Relaxed surfaces of Mo3Al2C (P4132)

Miller indices refer to the conventional cell with roughly a = 6.8 Å. A slab's termination, or an adsorbate's site, needn't be the most stable one. Unless it was free, the lattice is the bulk crystal's, which may come from another functional.

A (110) slab with N added as an adsorbate (Al16C8Mo24N), relaxed in RPBE with the first 28 atoms held:
49
Lattice="6.9104 0 0 0 9.7727 0 0 0 23.6" pbc="T T F"
Al 3.86 2.327 6.174
Al 4.778 5.002 6.174
Mo 5.274 7.649 6.331
Mo 3.364 9.453 6.331
Al 5.912 0.583 6.543
Al 2.726 6.747 6.543
C 0.864 3.665 7.156
Mo 1.38 1.668 7.521
Mo 0.347 5.661 7.521
Mo 0.864 8.551 7.643
Mo 5.904 3.161 7.899
Mo 2.734 4.168 7.899
C 6.047 7.361 8.168
C 2.591 9.741 8.168
Mo 4.319 8.551 8.693
Mo 3.754 1.624 8.962
Mo 4.884 5.706 8.962
Al 6.377 0.715 9.231
Al 2.261 6.615 9.231
C 4.319 3.665 9.274
Al 1.269 2.411 10.016
Al 0.459 4.918 10.016
Mo 6.606 7.783 10.187
Mo 2.032 9.32 10.187
Mo 5.487 2.896 10.913
Mo 3.151 4.433 10.913
Al 4.724 0.032 11.084
Al 3.914 7.298 11.084
Al 2.921 1.73 11.834
C 0.86 8.54 11.831
Al 5.737 5.601 11.89
Mo 0.27 0.8 12.096
Mo 1.453 6.516 12.119
Mo 0.871 3.669 12.501
C 6.041 2.437 12.904
C 2.626 4.871 12.913
Mo 6.225 8.037 13.248
Mo 2.445 9.059 13.182
Mo 4.328 3.654 13.433
Mo 4.834 0.771 13.591
Mo 3.792 6.551 13.591
C 4.325 8.551 13.896
Al 2.382 1.872 14.43
Al 6.131 5.554 14.608
Mo 1.834 4.683 14.802
Al 0.374 0.114 14.934
Mo 6.736 2.748 14.856
Al 1.391 7.303 14.928
N 0.117 4.323 15.854

A (110) slab with N added as an adsorbate (Al16C8Mo24N), relaxed in RPBE with the first 28 atoms held:
49
Lattice="6.9104 0 0 0 9.7727 0 0 0 23.6" pbc="T T F"
Al 3.86 2.327 6.174
Al 4.778 5.002 6.174
Mo 5.274 7.649 6.331
Mo 3.364 9.453 6.331
Al 5.912 0.583 6.543
Al 2.726 6.747 6.543
C 0.864 3.665 7.156
Mo 1.38 1.668 7.521
Mo 0.347 5.661 7.521
Mo 0.864 8.551 7.643
Mo 5.904 3.161 7.899
Mo 2.734 4.168 7.899
C 6.047 7.361 8.168
C 2.591 9.741 8.168
Mo 4.319 8.551 8.693
Mo 3.754 1.624 8.962
Mo 4.884 5.706 8.962
Al 6.377 0.715 9.231
Al 2.261 6.615 9.231
C 4.319 3.665 9.274
Al 1.269 2.411 10.016
Al 0.459 4.918 10.016
Mo 6.606 7.783 10.187
Mo 2.032 9.32 10.187
Mo 5.487 2.896 10.913
Mo 3.151 4.433 10.913
Al 4.724 0.032 11.084
Al 3.914 7.298 11.084
C 0.842 8.596 11.82
Al 2.934 1.746 11.858
Al 5.734 5.596 11.933
Mo 0.299 0.869 12.147
Mo 1.458 6.564 12.084
Mo 0.864 3.658 12.453
C 5.992 2.511 12.935
C 2.549 4.9 12.89
Mo 6.159 8.078 13.169
Mo 2.404 9.107 13.21
Mo 4.273 3.68 13.506
Mo 4.833 0.801 13.583
Mo 3.8 6.576 13.667
C 4.272 8.581 13.913
Al 2.395 1.868 14.5
Mo 6.832 2.795 14.743
Al 6.082 5.438 14.749
Mo 1.995 4.712 14.811
Al 0.361 0.147 14.927
Al 1.222 7.265 14.875
N 4.103 5.093 15.059

A (110) slab with N added as an adsorbate (Al16C8Mo24N), relaxed in RPBE with the first 28 atoms held:
49
Lattice="6.9104 0 0 0 9.7727 0 0 0 23.6" pbc="T T F"
Al 3.86 2.327 6.174
Al 4.778 5.002 6.174
Mo 5.274 7.649 6.331
Mo 3.364 9.453 6.331
Al 5.912 0.583 6.543
Al 2.726 6.747 6.543
C 0.864 3.665 7.156
Mo 1.38 1.668 7.521
Mo 0.347 5.661 7.521
Mo 0.864 8.551 7.643
Mo 5.904 3.161 7.899
Mo 2.734 4.168 7.899
C 6.047 7.361 8.168
C 2.591 9.741 8.168
Mo 4.319 8.551 8.693
Mo 3.754 1.624 8.962
Mo 4.884 5.706 8.962
Al 6.377 0.715 9.231
Al 2.261 6.615 9.231
C 4.319 3.665 9.274
Al 1.269 2.411 10.016
Al 0.459 4.918 10.016
Mo 6.606 7.783 10.187
Mo 2.032 9.32 10.187
Mo 5.487 2.896 10.913
Mo 3.151 4.433 10.913
Al 4.724 0.032 11.084
Al 3.914 7.298 11.084
Al 2.933 1.741 11.823
Al 5.705 5.588 11.823
C 0.864 8.551 11.81
Mo 0.269 0.829 12.124
Mo 1.458 6.5 12.124
Mo 0.864 3.665 12.535
C 6.024 2.47 12.916
C 2.614 4.86 12.916
Mo 6.197 8.061 13.172
Mo 2.441 9.041 13.172
Mo 4.319 3.665 13.503
Mo 4.837 0.781 13.589
Mo 3.801 6.548 13.589
C 4.319 8.551 13.91
Al 2.375 1.783 14.377
Al 6.263 5.547 14.377
Al 0.373 0.066 14.937
Mo 6.775 2.674 14.896
Mo 1.863 4.656 14.896
Al 1.355 7.264 14.937
N 0.864 3.665 16.165
